Relaxed structures from a DFT study of these cases:
- a 2-atom Ir cluster on α-cristobalite SiO2(101) with 2.4 OSiMe3 and 2.4 OH per nm²
- a single Ir adatom on α-cristobalite SiO2(101) with 2.4 OSiMe3 and 2.4 OH per nm²
- a 3-atom Ir cluster on α-cristobalite SiO2(101) with 2.4 OSiMe3 and 2.4 OH per nm²
- a 4-atom Ir cluster on α-cristobalite SiO2(101) with 2.4 OSiMe3 and 2.4 OH per nm²
- a 5-atom Ir cluster on α-cristobalite SiO2(101) with 2.4 OSiMe3 and 2.4 OH per nm²
- a 6-atom Ir cluster on α-cristobalite SiO2(101) with 2.4 OSiMe3 and 2.4 OH per nm²

They can include metastable forms and reference structures, such as a clean host or a free molecule. Learned potentials proposed many of the starting structures, and made any amorphous part.

A slab (C12H48Ir5O64Si36, net moment 1 μB), relaxed in PBEsol with the first 40 atoms held:
165
Lattice="12.8567 0 0 -2.0524 12.6918 0 0 0 30.6" pbc="T T F"
H 7.08 2.814 2
H 3.353 5.987 2
H -0.375 9.16 2
H 8.755 12.333 2
H 1.73 0.184 2.474
H 10.859 3.357 2.474
H 7.132 6.53 2.474
H 3.405 9.703 2.474
O 5.86 1.102 3.332
O 2.133 4.275 3.332
O 11.262 7.448 3.332
O 7.535 10.621 3.332
Si 6.589 2.542 3.355
Si 2.862 5.715 3.355
Si -0.866 8.888 3.355
Si 8.264 12.061 3.355
Si 2.254 0.294 3.843
O 9.266 0.518 3.774
Si 11.383 3.467 3.843
O 5.539 3.691 3.774
Si 7.656 6.64 3.843
O 1.812 6.864 3.774
Si 3.929 9.813 3.843
O 10.942 10.037 3.774
O 0 2.816 3.898
O 9.129 5.989 3.898
O 5.402 9.162 3.898
O 1.675 12.335 3.898
Si 5.232 0.017 4.345
O 2.383 1.84 4.29
Si 1.505 3.19 4.345
O 11.512 5.013 4.29
Si 10.634 6.363 4.345
O 7.785 8.186 4.29
Si 6.907 9.536 4.345
O 4.058 11.358 4.29
O 7.806 2.577 4.414
O 4.078 5.75 4.414
O 0.351 8.923 4.414
O 9.48 12.096 4.414
Si 9.104 1.72 4.844
O 10.415 2.67 4.884
Si 5.377 4.89 4.862
O 6.687 5.845 4.882
Si 1.649 8.066 4.85
O 2.963 9.013 4.882
Si 10.782 11.233 4.865
O -0.769 12.193 4.881
O 1.559 3.823 5.84
O 5.271 0.626 5.855
O 10.682 6.981 5.852
O 6.944 10.146 5.861
O 8.844 1.11 6.315
O 1.4 7.481 6.339
O 5.168 4.315 6.366
O 10.61 10.618 6.36
O 0.425 1.948 7.257
Si 1.081 3.425 7.338
O 9.506 5.116 7.254
Si 10.198 6.578 7.346
O 5.763 8.28 7.258
O 2.061 11.466 7.294
Si 4.805 0.239 7.365
Si 6.457 9.744 7.356
O 11.051 0.553 7.655
O 3.564 6.896 7.734
Si 9.569 1.191 7.758
O 7.308 3.773 7.847
O -0.008 4.511 7.849
Si 2.089 7.565 7.801
O 3.728 1.328 7.893
Si 5.807 4.376 7.857
O 9.101 7.646 7.881
O -0.138 10.102 7.948
Si -1.633 10.721 7.864
O 5.372 10.803 7.932
Si 12.502 0.949 8.273
O 9.682 2.713 8.295
Si 8.831 4.084 8.315
Si 5.034 7.273 8.303
O 6.069 0.284 8.386
O 2.324 3.491 8.375
O 5.896 5.903 8.425
O 11.43 6.623 8.403
O 2.24 9.081 8.351
O 7.68 9.759 8.424
Si 1.385 10.473 8.392
O -1.554 12.259 8.36
O 8.691 0.324 8.796
O 1.179 6.722 8.841
Si 3.562 2.585 8.901
O 4.905 3.504 8.879
Si -0.129 5.761 8.864
Si 8.954 8.889 8.913
O 10.281 9.833 8.86
Si 5.296 12.116 8.893
O 12.382 1.751 9.675
O 8.919 4.655 9.838
O 4.979 7.912 9.804
O 1.549 11.161 9.843
H 4.617 8.813 9.873
H 8.273 5.34 10.09
H 11.811 1.366 10.39
O 3.278 2.082 10.41
O -0.281 5.267 10.399
O 8.781 8.351 10.43
O 5.175 11.675 10.444
H 0.814 11.203 10.515
H 5.749 1.642 10.95
H 7.483 2.042 10.912
H 6.619 6.135 10.871
H 9.936 0.829 11.046
H 11.003 7.901 11.036
H -0.035 8.189 11.025
H 0.633 3.056 11.411
H 6.598 10.082 11.36
Ir 10.166 11.369 11.369
C 6.688 1.57 11.516
H 3.498 4.961 11.569
C -0.908 7.783 11.597
C 7.198 6.321 11.792
Si 7.934 8.039 11.845
Si -0.452 5.96 11.884
Ir -0.912 10.044 11.931
Si 5.13 12.504 11.901
Si 2.959 2.552 11.968
H 4.927 3.998 11.992
H 7.934 5.518 11.958
H 5.596 8.782 12.053
C 6.577 9.277 12.108
Ir 10.689 0.162 12.24
C 3.864 4.164 12.233
H 10.149 5.016 12.204
C 1.105 2.575 12.292
H 1.901 6.63 12.262
H 2.969 11.354 12.319
H 3.747 0.317 12.391
Ir 0.426 0.644 12.402
H 6.593 2.167 12.438
H 6.471 6.251 12.619
H -1.004 8.167 12.666
H 11.413 3.942 12.824
C 11.092 4.997 12.772
C 1.132 6.098 12.844
Ir 0.171 11.935 12.795
C 3.899 11.503 12.902
C 6.723 12.629 12.896
C 3.692 1.231 13.099
H 1.539 5.123 13.14
H 6.685 9.739 13.101
H 4.332 10.508 13.092
H 0.878 3.175 13.191
H 3.795 4.52 13.273
H 9.836 7.305 13.308
C 9.094 8.115 13.303
H 4.736 1.363 13.421
H 9.618 9.087 13.357
H 8.652 0.897 13.457
H 12.521 1.191 13.661
H 6.787 11.825 13.659
H 10.913 5.353 13.798
H 0.941 6.681 13.762
H 3.655 11.958 13.873
H 3.072 1.081 14.009
H 8.483 8.008 14.216

A slab (C12H48Ir5O64Si36, net moment 1 μB), relaxed in rev-vdW-DF2 with the first 40 atoms held:
165
Lattice="12.8567 0 0 -2.0524 12.6918 0 0 0 30.6" pbc="T T F"
H 7.08 2.814 2
H 3.353 5.987 2
H -0.375 9.16 2
H 8.755 12.333 2
H 1.73 0.184 2.474
H 10.859 3.357 2.474
H 7.132 6.53 2.474
H 3.405 9.703 2.474
O 5.86 1.102 3.332
O 2.133 4.275 3.332
O 11.262 7.448 3.332
O 7.535 10.621 3.332
Si 6.589 2.542 3.355
Si 2.862 5.715 3.355
Si -0.866 8.888 3.355
Si 8.264 12.061 3.355
Si 2.254 0.294 3.843
O 9.266 0.518 3.774
Si 11.383 3.467 3.843
O 5.539 3.691 3.774
Si 7.656 6.64 3.843
O 1.812 6.864 3.774
Si 3.929 9.813 3.843
O 10.942 10.037 3.774
O 0 2.816 3.898
O 9.129 5.989 3.898
O 5.402 9.162 3.898
O 1.675 12.335 3.898
Si 5.232 0.017 4.345
O 2.383 1.84 4.29
Si 1.505 3.19 4.345
O 11.512 5.013 4.29
Si 10.634 6.363 4.345
O 7.785 8.186 4.29
Si 6.907 9.536 4.345
O 4.058 11.358 4.29
O 7.806 2.577 4.414
O 4.078 5.75 4.414
O 0.351 8.923 4.414
O 9.48 12.096 4.414
Si 9.103 1.718 4.853
O 10.418 2.67 4.894
Si 5.377 4.889 4.861
O 6.689 5.847 4.893
Si 1.647 8.063 4.854
O 2.966 9.011 4.893
Si 10.783 11.229 4.877
O -0.768 12.195 4.891
O 5.252 0.675 5.835
O 1.548 3.807 5.855
O 10.689 6.994 5.854
O 6.928 10.155 5.865
O 8.857 1.099 6.329
O 1.391 7.452 6.334
O 5.16 4.294 6.356
O 10.628 10.596 6.37
O 9.59 5.062 7.228
O 5.812 8.226 7.245
O 2.094 11.421 7.188
Si 4.79 0.219 7.325
O 0.45 1.905 7.302
Si 10.225 6.555 7.349
Si 1.093 3.392 7.361
Si 6.466 9.713 7.361
O 11.08 0.511 7.657
O 3.596 6.838 7.673
Si 9.595 1.143 7.774
O 7.357 3.74 7.766
Si 5.846 4.322 7.828
Si 2.123 7.518 7.779
O 3.679 1.241 7.925
O 0.001 4.471 7.897
O 9.083 7.569 7.913
Si -1.606 10.662 7.882
O -0.089 10.071 7.954
O 5.348 10.729 7.979
O 6.088 0.288 8.304
Si 12.528 0.891 8.313
O 9.691 2.662 8.344
Si 8.868 4.053 8.285
Si 5.057 7.215 8.278
O 2.307 9.044 8.306
Si 1.453 10.442 8.333
O 2.358 3.469 8.381
O 5.923 5.845 8.427
O 11.464 6.614 8.405
O 7.712 9.751 8.403
O -1.536 12.195 8.408
O 8.715 0.242 8.793
O 4.966 3.402 8.826
O 1.224 6.689 8.842
Si 3.585 2.536 8.903
Si -0.102 5.744 8.892
Si 8.961 8.849 8.92
O 10.324 9.735 8.851
Si 5.275 12.097 8.86
O 12.388 1.663 9.73
O 8.901 4.676 9.798
O 4.957 7.876 9.774
H 4.488 8.727 9.825
O 1.734 11.147 9.763
H 8.334 5.451 9.956
O 3.357 2.093 10.448
O -0.241 5.292 10.445
O 8.727 8.326 10.437
H 1.053 11.455 10.42
O 5.05 11.776 10.441
H 11.907 1.23 10.487
H 7.639 2.162 10.534
H 5.87 2.072 10.714
H 2.836 5.225 10.753
H -0.039 8.17 10.838
H 11.012 8.02 10.896
H 6.549 6.132 10.968
H 4.508 4.714 11.086
C 6.823 1.884 11.221
H 0.566 3.02 11.339
H 6.549 10.122 11.322
C 3.484 4.726 11.491
C -0.915 7.861 11.453
Si 7.038 0.112 11.745
H 9.404 0.315 11.733
Si 2.966 2.952 11.835
Si -0.529 6.051 11.891
C 7.141 6.345 11.871
Si 7.874 8.071 11.862
Ir 10.414 11.31 11.854
H 7.883 5.548 12.025
H 5.521 8.849 12.013
Ir -0.501 10.134 12.025
H 6.897 2.56 12.088
H 10.08 5.031 12.056
C 6.508 9.329 12.079
C 1.145 2.728 12.233
H 2.661 12.277 12.154
H 3.499 5.334 12.406
Ir 11.005 0.243 12.53
H 1.73 6.86 12.547
H -0.971 8.325 12.507
Ir 0.733 0.745 12.574
C 8.703 0.116 12.701
C 10.966 5.075 12.704
H 6.436 6.295 12.719
Ir 0.629 12.122 12.7
H 11.33 4.04 12.826
C 3.585 12.095 12.795
H 3.713 11.011 12.921
C 0.936 6.271 13.031
H 0.887 3.391 13.075
H 6.598 9.79 13.073
H 5.034 2.516 13.223
H 6.814 11.864 13.236
C 3.949 2.395 13.339
H 9.839 7.476 13.319
C 9.034 8.221 13.322
H 8.646 0.963 13.406
H 1.374 5.341 13.408
H 9.484 9.227 13.386
H 3.745 1.356 13.665
H 10.684 5.457 13.695
H 3.481 12.57 13.778
H 0.578 6.849 13.901
H 0.387 1.264 14.008
H 3.623 3.03 14.18
H 8.441 8.063 14.239

A slab (C12H48Ir5O64Si36, net moment 3 μB), relaxed in PBEsol with the first 40 atoms held:
165
Lattice="12.8567 0 0 -2.0524 12.6918 0 0 0 30.6" pbc="T T F"
H 7.08 2.814 2
H 3.353 5.987 2
H -0.375 9.16 2
H 8.755 12.333 2
H 1.73 0.184 2.474
H 10.859 3.357 2.474
H 7.132 6.53 2.474
H 3.405 9.703 2.474
O 5.86 1.102 3.332
O 2.133 4.275 3.332
O 11.262 7.448 3.332
O 7.535 10.621 3.332
Si 6.589 2.542 3.355
Si 2.862 5.715 3.355
Si -0.866 8.888 3.355
Si 8.264 12.061 3.355
Si 2.254 0.294 3.843
O 9.266 0.518 3.774
Si 11.383 3.467 3.843
O 5.539 3.691 3.774
Si 7.656 6.64 3.843
O 1.812 6.864 3.774
Si 3.929 9.813 3.843
O 10.942 10.037 3.774
O 0 2.816 3.898
O 9.129 5.989 3.898
O 5.402 9.162 3.898
O 1.675 12.335 3.898
Si 5.232 0.017 4.345
O 2.383 1.84 4.29
Si 1.505 3.19 4.345
O 11.512 5.013 4.29
Si 10.634 6.363 4.345
O 7.785 8.186 4.29
Si 6.907 9.536 4.345
O 4.058 11.358 4.29
O 7.806 2.577 4.414
O 4.078 5.75 4.414
O 0.351 8.923 4.414
O 9.48 12.096 4.414
Si 9.11 1.72 4.841
Si 1.652 8.073 4.838
O 10.414 2.678 4.883
Si 5.382 4.891 4.869
O 6.687 5.85 4.88
O 2.965 9.018 4.884
Si 10.779 11.23 4.864
O -0.772 12.192 4.882
O 10.663 6.998 5.848
O 6.941 10.181 5.838
O 5.287 0.615 5.858
O 1.503 3.772 5.875
O 8.908 1.083 6.31
O 1.401 7.489 6.32
O 10.575 10.595 6.342
O 5.22 4.327 6.385
Si 4.734 0.285 7.349
O 9.424 5.185 7.25
Si 10.126 6.643 7.337
O 5.715 8.366 7.259
Si 6.424 9.824 7.329
O 1.916 11.551 7.294
O 0.281 2.023 7.423
Si 1.022 3.459 7.399
Si 9.573 1.221 7.778
O 3.7 1.45 7.784
O 3.541 6.942 7.765
Si 2.082 7.642 7.775
O 9.035 7.724 7.85
Si -1.667 10.684 7.847
O 5.339 10.919 7.839
O 11.028 0.529 7.865
Si 5.801 4.446 7.904
O -0.025 4.598 7.906
O -0.184 10.023 7.903
O 7.296 3.829 8.014
O 9.725 2.769 8.214
Si 8.851 4.126 8.338
Si 5.012 7.353 8.316
O 2.261 9.169 8.287
O -1.501 12.23 8.293
O 5.939 0.29 8.443
Si 12.523 0.893 8.416
O 2.268 3.518 8.437
O 5.873 5.988 8.416
O 11.338 6.666 8.418
O 7.643 9.874 8.389
Si 1.302 10.494 8.368
O 8.569 0.468 8.796
O 1.115 6.861 8.805
Si 3.549 2.626 8.888
O 4.855 3.591 8.899
Si -0.175 5.885 8.874
Si 8.882 8.955 8.902
O 10.226 9.864 8.864
Si 5.228 12.179 8.861
O 4.935 8.028 9.803
H 4.584 8.934 9.841
O 9.005 4.686 9.865
O 1.396 11.107 9.86
O 12.517 1.417 9.95
H 9.863 4.518 10.288
O 3.335 2.005 10.355
O 8.525 8.458 10.392
H 0.596 11.246 10.448
O 5.182 11.683 10.408
H 8.188 12.289 10.399
O -0.289 5.541 10.467
H 2.938 6.271 10.541
H -0.035 0.735 10.627
H 7.243 5.703 10.895
H 1.48 8.505 11.012
H 8.464 1.882 11.137
H -0.376 8.385 11.1
H 7.952 10.626 11.09
H 2.555 4.647 11.155
C 7.93 11.713 11.302
C 2.479 5.723 11.375
H 6.052 6.922 11.438
H 10.486 6.434 11.483
C 0.647 8.107 11.61
Si 0.706 6.202 11.65
C 7.007 6.432 11.682
Si 6.13 12.161 11.704
H 0.964 2.772 11.799
Ir 10.168 11.251 11.843
H 2.556 12.485 11.806
Si 8.364 7.692 11.853
C 8.052 1.305 11.978
Si 3.236 1.831 11.99
H 6.997 1.597 12.104
Ir -0.552 9.891 12.241
H 3.067 5.932 12.283
H 8.514 12.037 12.266
Ir -0.544 12.403 12.342
H 4.251 4.104 12.434
C 9.945 6.805 12.368
C 1.461 2.121 12.538
C 3.907 0.173 12.567
H 5.426 2.779 12.569
H 6.896 5.891 12.636
H 0.64 1.303 12.694
H 0.763 8.411 12.704
C 4.385 3.072 12.787
H 1.23 11.927 12.828
H 8.594 1.596 12.893
H 5.29 10.17 12.944
H 9.65 5.968 13.022
H 10.793 7.329 12.963
H -0.331 4.564 13.197
Ir 10.136 9.08 13.194
H 7.245 9.539 13.238
C 5.421 11.242 13.159
C 0.126 5.56 13.304
C 7.91 8.685 13.411
H 4.422 11.652 13.38
H 4.426 0.371 13.52
H 1.477 2.603 13.529
H -0.599 6.221 13.8
H 4.258 3.053 13.882
H 0.993 5.461 13.977
H 7.4 7.952 14.063
H 6.038 11.346 14.065
H 8.692 9.102 14.241
Ir -1.642 11.065 14.159

A slab (C12H48Ir5O64Si36, net moment 3 μB), relaxed in rev-vdW-DF2 with the first 40 atoms held:
165
Lattice="12.8567 0 0 -2.0524 12.6918 0 0 0 30.6" pbc="T T F"
H 7.08 2.814 2
H 3.353 5.987 2
H -0.375 9.16 2
H 8.755 12.333 2
H 1.73 0.184 2.474
H 10.859 3.357 2.474
H 7.132 6.53 2.474
H 3.405 9.703 2.474
O 5.86 1.102 3.332
O 2.133 4.275 3.332
O 11.262 7.448 3.332
O 7.535 10.621 3.332
Si 6.589 2.542 3.355
Si 2.862 5.715 3.355
Si -0.866 8.888 3.355
Si 8.264 12.061 3.355
Si 2.254 0.294 3.843
O 9.266 0.518 3.774
Si 11.383 3.467 3.843
O 5.539 3.691 3.774
Si 7.656 6.64 3.843
O 1.812 6.864 3.774
Si 3.929 9.813 3.843
O 10.942 10.037 3.774
O 0 2.816 3.898
O 9.129 5.989 3.898
O 5.402 9.162 3.898
O 1.675 12.335 3.898
Si 5.232 0.017 4.345
O 2.383 1.84 4.29
Si 1.505 3.19 4.345
O 11.512 5.013 4.29
Si 10.634 6.363 4.345
O 7.785 8.186 4.29
Si 6.907 9.536 4.345
O 4.058 11.358 4.29
O 7.806 2.577 4.414
O 4.078 5.75 4.414
O 0.351 8.923 4.414
O 9.48 12.096 4.414
Si 9.108 1.718 4.845
Si 1.65 8.069 4.843
O 10.415 2.678 4.892
Si 5.38 4.888 4.875
O 6.689 5.849 4.891
O 2.965 9.017 4.893
Si 10.778 11.227 4.875
O -0.769 12.192 4.891
O 6.924 10.197 5.837
O 5.3 0.617 5.857
O 1.509 3.786 5.874
O 10.659 7.003 5.85
O 8.894 1.065 6.307
O 1.39 7.46 6.317
O 5.205 4.311 6.387
O 10.577 10.59 6.357
O 9.394 5.191 7.248
O 5.692 8.371 7.247
Si 4.701 0.299 7.334
Si 10.1 6.653 7.336
Si 6.387 9.841 7.325
O 1.876 11.563 7.285
O 0.254 2.021 7.381
Si 0.992 3.466 7.389
O 3.664 1.487 7.711
Si 9.555 1.205 7.777
O 3.534 6.907 7.772
Si 2.075 7.616 7.773
O 8.997 7.739 7.829
O 5.283 10.925 7.838
O 11.01 0.5 7.872
Si 5.791 4.434 7.907
O -0.068 4.607 7.878
Si -1.678 10.68 7.873
O 7.282 3.794 8.011
O -0.195 10.011 7.952
O 9.729 2.76 8.201
O 2.274 9.157 8.247
Si 8.84 4.111 8.331
Si 5.009 7.345 8.312
O -1.508 12.234 8.315
Si 12.509 0.9 8.401
O 5.892 5.986 8.404
O 11.304 6.68 8.436
O 7.606 9.899 8.392
Si 1.312 10.479 8.368
O 5.884 0.31 8.459
O 2.218 3.518 8.461
O 8.528 0.469 8.786
O 1.093 6.859 8.81
Si 3.519 2.622 8.864
O 4.822 3.601 8.908
Si -0.205 5.884 8.872
Si 8.839 8.961 8.899
O 10.195 9.864 8.881
Si 5.176 12.189 8.864
O 4.934 8.029 9.8
H 4.544 8.92 9.848
O 12.501 1.486 9.92
O 8.999 4.678 9.86
O 1.467 11.056 9.876
O 3.338 1.913 10.3
H 9.813 4.419 10.322
H 8.188 12.176 10.29
O 8.461 8.443 10.379
O 5.147 11.715 10.425
O -0.298 5.506 10.46
H 0.682 11.27 10.45
H -0.07 0.828 10.618
H 2.956 6.214 10.594
H 7.011 5.759 10.754
H 2.523 4.562 11.065
H -0.293 8.352 11.142
H 1.549 8.432 11.089
H 8.977 1.901 11.154
H 7.908 10.62 11.167
H 10.417 6.411 11.291
C 7.916 11.719 11.25
H 7.217 1.865 11.363
C 2.473 5.614 11.376
Si 0.705 6.123 11.663
C 6.925 6.367 11.662
H 5.948 6.869 11.656
C 0.696 8.033 11.655
Si 6.148 12.279 11.655
C 8.165 1.46 11.75
H 1.086 2.859 11.837
Si 8.31 7.612 11.81
Ir 10.213 11.252 11.827
H 4.662 4.027 11.882
H 2.7 12.53 11.896
Si 3.353 1.87 11.952
H 8.525 12.121 12.15
C 9.914 6.722 12.217
H 3.056 5.727 12.302
Ir -0.521 9.899 12.302
Ir -0.509 12.419 12.365
H 6.967 5.69 12.532
C 4.028 0.244 12.62
C 1.597 2.207 12.561
C 4.566 3.173 12.563
H 5.562 2.716 12.665
H 0.794 8.318 12.744
H 0.792 1.396 12.76
H 8.28 1.802 12.791
H 9.686 5.844 12.842
H 10.734 7.269 12.791
H 1.332 12.031 12.886
H 5.243 10.444 13.08
H -0.419 4.513 13.195
Ir 10.134 9.092 13.219
H 7.168 9.438 13.153
C 5.507 11.502 13.227
C 0.086 5.483 13.31
C 7.859 8.615 13.364
H 1.649 2.697 13.546
H 4.526 0.477 13.575
H 4.277 3.552 13.556
H 4.598 12.021 13.565
H -0.611 6.175 13.803
H 0.939 5.338 13.992
H 7.351 7.891 14.029
H 6.252 11.566 14.036
H 8.603 9.085 14.178
Ir -1.657 11.093 14.197

A slab (C12H48Ir6O64Si36), relaxed in r2SCAN+rVV10 with the first 40 atoms held:
166
Lattice="12.8567 0 0 -2.0524 12.6918 0 0 0 30.6" pbc="T T F"
H 7.08 2.814 2
H 3.353 5.987 2
H -0.375 9.16 2
H 8.755 12.333 2
H 1.73 0.184 2.474
H 10.859 3.357 2.474
H 7.132 6.53 2.474
H 3.405 9.703 2.474
O 5.86 1.102 3.332
O 2.133 4.275 3.332
O 11.262 7.448 3.332
O 7.535 10.621 3.332
Si 6.589 2.542 3.355
Si 2.862 5.715 3.355
Si -0.866 8.888 3.355
Si 8.264 12.061 3.355
Si 2.254 0.294 3.843
O 9.266 0.518 3.774
Si 11.383 3.467 3.843
O 5.539 3.691 3.774
Si 7.656 6.64 3.843
O 1.812 6.864 3.774
Si 3.929 9.813 3.843
O 10.942 10.037 3.774
O 0 2.816 3.898
O 9.129 5.989 3.898
O 5.402 9.162 3.898
O 1.675 12.335 3.898
Si 5.232 0.017 4.345
O 2.383 1.84 4.29
Si 1.505 3.19 4.345
O 11.512 5.013 4.29
Si 10.634 6.363 4.345
O 7.785 8.186 4.29
Si 6.907 9.536 4.345
O 4.058 11.358 4.29
O 7.806 2.577 4.414
O 4.078 5.75 4.414
O 0.351 8.923 4.414
O 9.48 12.096 4.414
Si 9.108 1.726 4.833
Si 5.374 4.893 4.839
Si 1.647 8.066 4.841
O 10.411 2.678 4.864
O 6.681 5.846 4.867
O 2.958 9.011 4.867
Si 10.78 11.231 4.854
O -0.779 12.194 4.867
O 5.277 0.665 5.824
O 1.566 3.796 5.839
O 10.682 7.004 5.837
O 6.875 10.161 5.849
O 8.929 1.135 6.315
O 5.158 4.29 6.318
O 1.414 7.47 6.321
O 10.61 10.589 6.33
O 2.05 11.462 7.137
O 9.538 5.12 7.192
Si 4.781 0.233 7.303
O 0.432 1.951 7.323
Si 1.106 3.415 7.336
Si 10.212 6.584 7.324
O 5.786 8.294 7.306
Si 6.442 9.771 7.36
O 7.34 3.755 7.724
O 3.574 6.887 7.716
O 11.094 0.613 7.779
Si 9.605 1.22 7.775
O 3.706 1.314 7.841
Si 5.843 4.351 7.775
O 0.018 4.506 7.809
Si 2.1 7.551 7.779
O -0.094 10.047 7.839
Si -1.588 10.654 7.812
O 9.114 7.621 7.902
O 5.378 10.791 8.025
Si 8.831 4.107 8.237
O 6.041 0.273 8.312
Si 12.595 0.883 8.318
O 9.679 2.743 8.324
O 2.36 3.496 8.348
O 5.945 5.88 8.309
Si 5.049 7.229 8.275
O 2.26 9.072 8.298
O 7.747 9.821 8.311
Si 1.421 10.467 8.262
O -1.501 12.187 8.291
O 11.448 6.596 8.367
O 8.669 0.339 8.729
Si 3.605 2.58 8.833
O 4.955 3.473 8.788
Si -0.111 5.742 8.825
O 1.188 6.704 8.809
O 10.334 9.79 8.818
Si 8.969 8.926 8.851
Si 5.263 12.164 8.883
O 1.568 11.329 9.605
O 8.823 4.771 9.726
O 12.606 1.452 9.838
H 8.229 5.518 9.85
O 5.001 7.774 9.799
H 4.217 8.246 10.146
H 7.509 2.408 10.252
O -0.269 5.181 10.333
O 3.376 2.126 10.359
O 8.65 8.462 10.364
H 0.128 0.843 10.484
H 1.511 10.939 10.503
O 5.143 11.962 10.484
H -0.495 8.079 10.747
H 10.663 7.69 10.85
H 5.986 2.003 11.021
H 3.206 5.171 11.013
H 6.535 6.297 11.039
H 10.004 1.3 11.074
H 5.799 9.535 11.062
H 8.019 12.243 11.128
C 7.065 2.042 11.179
C 11.586 7.581 11.414
H 4.806 4.583 11.455
Si 7.758 0.368 11.616
C 9.634 0.427 11.616
H 0.678 3.177 11.597
Si 3.132 2.831 11.823
C 3.755 4.581 11.755
H 9.993 4.616 11.796
Si -0.739 5.833 11.765
Si 7.841 8.269 11.786
C 7.15 6.549 11.905
C 6.469 9.535 11.94
H 7.282 2.782 11.954
H 7.935 5.8 12.031
Ir 0.274 9.423 12.005
H 6.854 10.547 12.044
H 1.071 1.597 12.276
C 1.34 2.662 12.296
H 1.569 6.385 12.303
Ir 4.04 9.109 12.347
H 11.445 8.123 12.37
C 10.805 4.762 12.511
Ir -1.056 11.28 12.476
H 10.026 0.476 12.636
H 4.439 0.858 12.552
H 11.217 3.778 12.749
H 3.68 5.103 12.713
H 6.495 6.487 12.78
Ir 2.215 10.607 12.788
C 0.719 5.994 12.949
H 5.956 9.308 12.92
C 4.116 1.816 13.075
Ir 2.045 8.095 13.076
H 9.595 9.482 13.089
Ir 0.837 12.489 13.086
C 8.963 8.598 13.236
H 1.151 3.011 13.313
C 5.143 12.562 13.326
H 5.082 2.214 13.396
H 1.073 5.084 13.427
H 10.4 5.19 13.432
H 4.067 12.372 13.389
H 9.615 7.753 13.463
H 5.643 11.666 13.697
H 0.402 6.689 13.751
H 7.431 0.686 14.018
H 3.566 1.632 14.027
H 8.352 8.783 14.124
